Relaxed structures from a DFT study of an adlayer of EtCp on Ru(10-15)

They can include metastable forms and reference structures, such as a clean host or a free molecule. Learned potentials proposed many of the starting structures, and made any amorphous part.

A slab (C56H72Ru100), relaxed in rev-vdW-DF2 with the first 50 atoms held:
228
Lattice="14.2115 0 0 -6.4626 11.9131 0 0 0 27.5" pbc="T T F"
Ru 7.378 0.919 6
Ru 6.086 3.301 6
Ru 4.793 5.684 6
Ru 3.501 8.067 6
Ru 2.208 10.449 6
Ru 0.273 0.148 6.134
Ru -1.02 2.53 6.134
Ru -2.312 4.913 6.134
Ru -3.605 7.296 6.134
Ru -4.897 9.678 6.134
Ru 4.793 1.058 6.803
Ru 3.501 3.441 6.803
Ru 2.208 5.824 6.803
Ru 0.916 8.206 6.803
Ru -0.377 10.589 6.803
Ru 11.899 0.287 6.937
Ru 10.607 2.67 6.937
Ru 9.314 5.053 6.937
Ru 8.022 7.435 6.937
Ru 6.729 9.818 6.937
Ru 2.208 1.198 7.607
Ru 0.916 3.581 7.607
Ru -0.377 5.963 7.607
Ru -1.669 8.346 7.607
Ru -2.962 10.729 7.607
Ru 9.314 0.427 7.741
Ru 8.022 2.81 7.741
Ru 6.729 5.192 7.741
Ru 5.437 7.575 7.741
Ru 4.144 9.957 7.741
Ru -0.377 1.338 8.41
Ru -1.669 3.72 8.41
Ru -2.962 6.103 8.41
Ru -4.254 8.485 8.41
Ru -5.547 10.868 8.41
Ru 6.729 0.567 8.544
Ru 5.437 2.949 8.544
Ru 4.144 5.332 8.544
Ru 2.852 7.714 8.544
Ru 1.559 10.097 8.544
Ru 11.25 1.477 9.214
Ru 9.957 3.86 9.214
Ru 8.665 6.242 9.214
Ru 7.372 8.625 9.214
Ru 6.08 11.008 9.214
Ru 4.144 0.706 9.348
Ru 2.852 3.089 9.348
Ru 1.559 5.471 9.348
Ru 0.267 7.854 9.348
Ru -1.026 10.237 9.348
Ru 8.667 1.615 9.993
Ru 7.367 4.004 10.012
Ru 6.072 6.38 10.02
Ru 4.787 8.764 10.012
Ru 3.497 11.141 10.01
Ru 1.575 0.851 10.134
Ru 0.282 3.237 10.133
Ru -1.022 5.614 10.118
Ru -2.307 8.004 10.117
Ru -3.602 10.387 10.124
Ru 6.075 1.772 10.776
Ru 4.785 4.141 10.777
Ru 3.498 6.508 10.78
Ru 2.188 8.887 10.799
Ru 0.894 11.285 10.774
Ru 13.16 0.974 10.937
Ru 11.869 3.358 10.906
Ru 10.566 5.754 10.902
Ru 9.31 8.111 10.934
Ru 8.007 10.52 10.937
Ru 3.492 1.909 11.631
Ru 0.872 6.643 11.602
Ru -1.685 11.419 11.628
Ru 10.599 1.132 11.698
Ru 9.29 3.508 11.701
Ru 2.188 4.259 11.666
Ru 8.012 5.899 11.716
Ru 6.699 8.235 11.728
Ru -0.389 9.043 11.66
Ru 5.407 10.62 11.79
Ru 0.869 2.009 12.348
Ru -0.452 4.39 12.331
Ru -1.732 6.816 12.298
Ru -2.986 9.18 12.307
Ru -4.267 11.542 12.394
Ru 7.992 1.212 12.483
Ru 5.353 5.973 12.487
Ru 4.064 8.371 12.528
Ru 2.789 10.762 12.468
Ru 6.676 3.669 12.588
Ru 12.5 2.215 13.132
Ru 11.221 4.602 13.094
Ru 8.703 9.292 13.078
Ru 7.395 11.677 13.127
Ru 5.478 1.431 13.242
Ru 2.871 6.18 13.231
Ru 10.013 7.004 13.159
Ru 0.268 10.949 13.291
Ru 4.05 3.78 13.365
Ru 1.467 8.491 13.362
C 4.342 10.187 13.979
C 5.737 10.677 14.191
H 3.515 10.955 14.234
C 1.408 0.869 14.339
H 1.416 2.006 14.276
C 8.855 2.038 14.33
C 8.325 3.399 14.274
H 3.641 0.813 14.449
H 9.921 1.831 14.432
H 8.961 4.282 14.392
H -0.427 4.719 14.465
H 1.601 5.602 14.488
H -0.766 6.783 14.523
C 2.705 0.269 14.632
H 5.725 11.733 14.557
C -1.356 4.139 14.654
C 4.224 8.922 14.701
C 7.798 1.183 14.77
C 6.97 3.396 14.783
H 7.829 7.092 14.837
H -4.738 9.303 14.83
C 1.48 6.659 14.937
H -1.583 10.288 14.883
C 6.59 1.972 15.005
C -4.429 8.202 14.964
C 6.366 9.649 15.017
H 0.429 8.722 15.119
C 0.465 0.21 15.243
H 7.977 0.213 15.236
C -1.274 2.801 15.225
C -2.524 4.795 15.226
H 3.285 8.612 15.158
C 0.622 9.828 15.196
H 1.105 4.002 15.254
C 0.042 6.822 15.257
C 8.799 7.189 15.321
H -0.293 2.384 15.43
H 3.653 4.767 15.393
H 7.088 5.414 15.404
H -2.595 5.872 15.384
C 5.476 8.657 15.359
H 7.364 9.725 15.423
C -0.665 10.508 15.434
C 3.336 3.706 15.522
H 13.722 0.616 15.555
H 5.917 1.671 15.811
C 1.909 3.563 15.83
C 6.614 4.492 15.757
H 5.541 4.694 15.786
C -3.923 11.326 15.759
C -3.411 8.153 16.017
H -2.519 8.774 16.043
C -5.26 11.279 16.134
H 4.428 11.889 16.093
C 11.877 2.698 16.213
C 11.124 3.857 16.165
H 5.158 6.722 16.226
C 2.142 6.805 16.239
H -3.12 10.817 16.282
H 3.204 6.654 16.413
C 1.439 10.164 16.36
C 9.201 6.617 16.527
C 5.65 7.675 16.472
H 2.462 9.837 16.529
C 3.986 3.02 16.638
C -0.089 7.081 16.596
H 6.714 7.459 16.626
C -0.595 11.145 16.677
H 5.044 2.978 16.827
H 10.273 4.079 16.808
H 9.693 1.004 16.896
C 10.687 0.551 17.006
C 1.748 2.841 16.987
C -3.801 7.22 16.974
H 8.672 5.854 17.085
H -1.018 7.315 17.101
H 8.191 3.941 17.171
C 7.11 4.146 17.171
C 1.21 7.064 17.216
H 8.507 9.447 17.171
H -1.405 11.7 17.154
C 11.756 1.62 17.256
C 8.369 10.537 17.309
H 7.281 10.71 17.334
C 0.691 10.912 17.256
H 12.738 1.133 17.387
C 3.055 2.511 17.508
H 0.792 2.594 17.453
H 6.63 3.247 17.572
H 4.022 8.526 17.676
C 5.078 8.239 17.785
H 4.188 11.751 17.845
H 6.902 4.968 17.875
H -2.321 6.115 18.072
H 5.64 9.132 18.096
H 11.535 2.112 18.22
H 8.106 1.486 18.257
C -3.131 6.844 18.266
H -1.9 8.653 18.471
H 5.146 7.491 18.591
C 1.12 11.314 18.639
H 3.229 0.728 18.687
C 1.436 7.195 18.689
H -4.167 10.745 18.693
C -5.251 10.921 18.667
H 6.438 1.246 18.813
C 3.376 1.816 18.796
H 2.154 10.97 18.805
H 1.03 0.068 18.892
C 7.473 0.898 18.936
H 10.347 6.298 18.883
H 2.513 7.293 18.896
H 4.449 1.956 19.009
H 1.35 5.058 19.095
C -2.589 8.033 19.066
H 0.953 8.119 19.056
H -0.208 5.882 19.293
H -3.413 8.683 19.394
H 0.497 10.764 19.37
C 0.876 5.983 19.452
H 8.503 10.318 19.467
H 1.479 2.206 19.819
H 7.78 1.121 19.97
C 2.56 2.312 19.994
H -2.046 7.692 19.96
H 2.758 3.377 20.187
H 1.055 6.078 20.533
H 2.808 1.746 20.904

A slab (C56H72Ru100), relaxed in rev-vdW-DF2 with the first 50 atoms held:
228
Lattice="14.2115 0 0 -6.4626 11.9131 0 0 0 27.5" pbc="T T F"
Ru 7.378 0.919 6
Ru 6.086 3.301 6
Ru 4.793 5.684 6
Ru 3.501 8.067 6
Ru 2.208 10.449 6
Ru 0.273 0.148 6.134
Ru -1.02 2.53 6.134
Ru -2.312 4.913 6.134
Ru -3.605 7.296 6.134
Ru -4.897 9.678 6.134
Ru 4.793 1.058 6.803
Ru 3.501 3.441 6.803
Ru 2.208 5.824 6.803
Ru 0.916 8.206 6.803
Ru -0.377 10.589 6.803
Ru 11.899 0.287 6.937
Ru 10.607 2.67 6.937
Ru 9.314 5.053 6.937
Ru 8.022 7.435 6.937
Ru 6.729 9.818 6.937
Ru 2.208 1.198 7.607
Ru 0.916 3.581 7.607
Ru -0.377 5.963 7.607
Ru -1.669 8.346 7.607
Ru -2.962 10.729 7.607
Ru 9.314 0.427 7.741
Ru 8.022 2.81 7.741
Ru 6.729 5.192 7.741
Ru 5.437 7.575 7.741
Ru 4.144 9.957 7.741
Ru -0.377 1.338 8.41
Ru -1.669 3.72 8.41
Ru -2.962 6.103 8.41
Ru -4.254 8.485 8.41
Ru -5.547 10.868 8.41
Ru 6.729 0.567 8.544
Ru 5.437 2.949 8.544
Ru 4.144 5.332 8.544
Ru 2.852 7.714 8.544
Ru 1.559 10.097 8.544
Ru 11.25 1.477 9.214
Ru 9.957 3.86 9.214
Ru 8.665 6.242 9.214
Ru 7.372 8.625 9.214
Ru 6.08 11.008 9.214
Ru 4.144 0.706 9.348
Ru 2.852 3.089 9.348
Ru 1.559 5.471 9.348
Ru 0.267 7.854 9.348
Ru -1.026 10.237 9.348
Ru 8.676 1.627 9.995
Ru 7.379 3.999 10.025
Ru 6.069 6.379 10.012
Ru 4.78 8.768 10.016
Ru 3.493 11.145 10.017
Ru 1.576 0.846 10.127
Ru 0.281 3.24 10.129
Ru -1.016 5.626 10.123
Ru -2.305 8.009 10.123
Ru -3.604 10.393 10.128
Ru 6.072 1.744 10.773
Ru 4.783 4.145 10.774
Ru 3.504 6.515 10.773
Ru 2.197 8.892 10.776
Ru 0.892 11.277 10.761
Ru 13.147 0.974 10.945
Ru 11.871 3.359 10.934
Ru 10.567 5.747 10.925
Ru 9.294 8.11 10.906
Ru 7.984 10.528 10.927
Ru 3.496 1.893 11.633
Ru 2.206 4.265 11.649
Ru 0.896 6.647 11.617
Ru -1.68 11.408 11.645
Ru 10.613 1.135 11.698
Ru 8.004 5.903 11.715
Ru 6.671 8.22 11.744
Ru -0.387 9.052 11.655
Ru 9.274 3.502 11.799
Ru 5.386 10.629 11.799
Ru 0.864 1.993 12.331
Ru -0.415 4.423 12.333
Ru -1.714 6.814 12.297
Ru -3.006 9.155 12.338
Ru -4.304 11.526 12.376
Ru 7.973 1.182 12.472
Ru 6.651 3.633 12.548
Ru 5.339 5.991 12.48
Ru 4.059 8.363 12.541
Ru 2.742 10.727 12.484
Ru 12.577 2.249 13.144
Ru 11.299 4.663 13.148
Ru 9.951 7.036 13.128
Ru 8.534 9.223 13.061
Ru 5.463 1.409 13.244
Ru 7.37 11.678 13.158
Ru 4.115 3.732 13.331
Ru 2.86 6.165 13.279
Ru 1.481 8.484 13.309
Ru 0.231 10.947 13.313
C 9.231 3.638 13.958
C 4.296 10.249 14.024
C 9.365 2.188 14.131
H 1.439 1.97 14.196
H -2.709 9.691 14.195
H 3.589 0.718 14.309
C 1.368 0.841 14.319
H 10.335 1.705 14.303
C 7.824 3.986 14.345
H -0.066 4.839 14.313
C 5.655 10.799 14.313
H 3.433 10.982 14.26
H 9.979 4.276 14.52
C 2.656 0.194 14.56
C 8.127 1.637 14.567
C 7.153 2.731 14.627
C -1.028 4.326 14.578
H -0.067 7.328 14.648
H 5.614 11.862 14.638
C -3.077 8.725 14.664
C 4.196 8.966 14.714
H 1.641 5.392 14.757
H 7.935 6.089 14.795
H 9.05 9.413 14.843
C -4.507 8.457 14.859
C -1.035 2.982 15.145
H 8.073 0.748 15.187
H 1.735 3.546 15.152
H 4.065 4.915 15.19
C -2.082 5.089 15.204
C 7.493 5.167 15.216
H 6.402 5.317 15.19
H 3.26 8.607 15.156
C 6.28 9.797 15.167
H -0.646 10.067 15.225
C 0.467 0.297 15.329
H -0.084 2.496 15.348
H 6.301 2.692 15.31
H -2.08 6.175 15.278
C 1.864 6.363 15.258
C 0.843 7.416 15.267
C 5.438 8.731 15.397
C 3.946 3.854 15.521
C -0.026 10.942 15.498
H 13.723 0.713 15.624
H 7.234 9.927 15.661
C 2.594 3.369 15.789
C -2.402 8.248 15.803
C -3.928 11.342 15.758
H 4.804 0.55 15.992
H -1.34 8.3 15.986
H 1.967 9.971 15.972
C 9.603 7.783 16.137
C 5.796 0.15 16.183
C 12.13 2.974 16.159
C 11.543 4.219 16.196
H 5.024 6.794 16.194
C 1.238 10.741 16.197
C -5.234 11.401 16.227
H 6.711 7.312 16.327
H -3.108 10.833 16.263
C 5.674 7.657 16.404
H 11.837 0.879 16.568
C 2.433 6.329 16.57
H 8.675 7.469 16.606
C 0.824 7.933 16.591
C 4.703 3.505 16.718
C 7.966 4.938 16.664
C -3.339 7.682 16.705
H 9.024 5.2 16.774
H 5.721 3.813 16.937
H 10.74 4.498 16.873
H 3.194 5.637 16.926
C 2.577 2.716 16.997
H 7.847 3.883 16.958
H 0.172 8.708 16.986
C 11.797 1.852 17.091
C 6.637 0.584 17.189
C 1.357 11.676 17.211
H 10.757 1.974 17.429
H 1.71 2.229 17.441
H 7.398 5.551 17.381
C 1.8 7.284 17.372
H 8.55 9.726 17.502
C -5.726 10.83 17.529
C 3.88 2.835 17.605
H 7.419 11.076 17.66
H 3.45 11.773 17.653
C 5.414 8.168 17.83
H 6.442 1.421 17.853
H -2.129 6.421 17.942
H 4.404 8.595 17.911
H -0.435 1.711 18.006
C -2.985 7.112 18.048
H 6.135 8.954 18.1
C 2.489 11.765 18.197
C 12.726 1.813 18.314
H 10.383 6.514 18.433
H 8.837 2.001 18.588
H 5.503 7.35 18.562
H -3.852 11.127 18.614
H -1.799 8.829 18.703
C -4.926 11.328 18.74
H 2.512 10.837 18.8
H 1.417 0.499 18.878
H 12.638 2.745 18.893
C 1.979 7.45 18.852
H 12.479 0.968 18.976
C 4.218 2.387 18.995
C 8.871 1.05 19.143
H 4.162 1.284 19.06
H 3.01 7.188 19.138
C -2.629 8.203 19.068
H 1.822 8.504 19.138
H 5.262 2.658 19.224
H -3.488 8.863 19.249
H 1.156 5.498 19.369
H -0.04 6.811 19.386
C 1 6.556 19.631
H -5.263 10.83 19.662
H 7.965 1.002 19.766
H 9.74 1.083 19.817
H 2.242 2.738 19.87
H 3.366 4.099 20.046
H -2.326 7.762 20.029
C 3.294 3.001 20.056
H 1.136 6.668 20.718
H 3.556 2.646 21.064
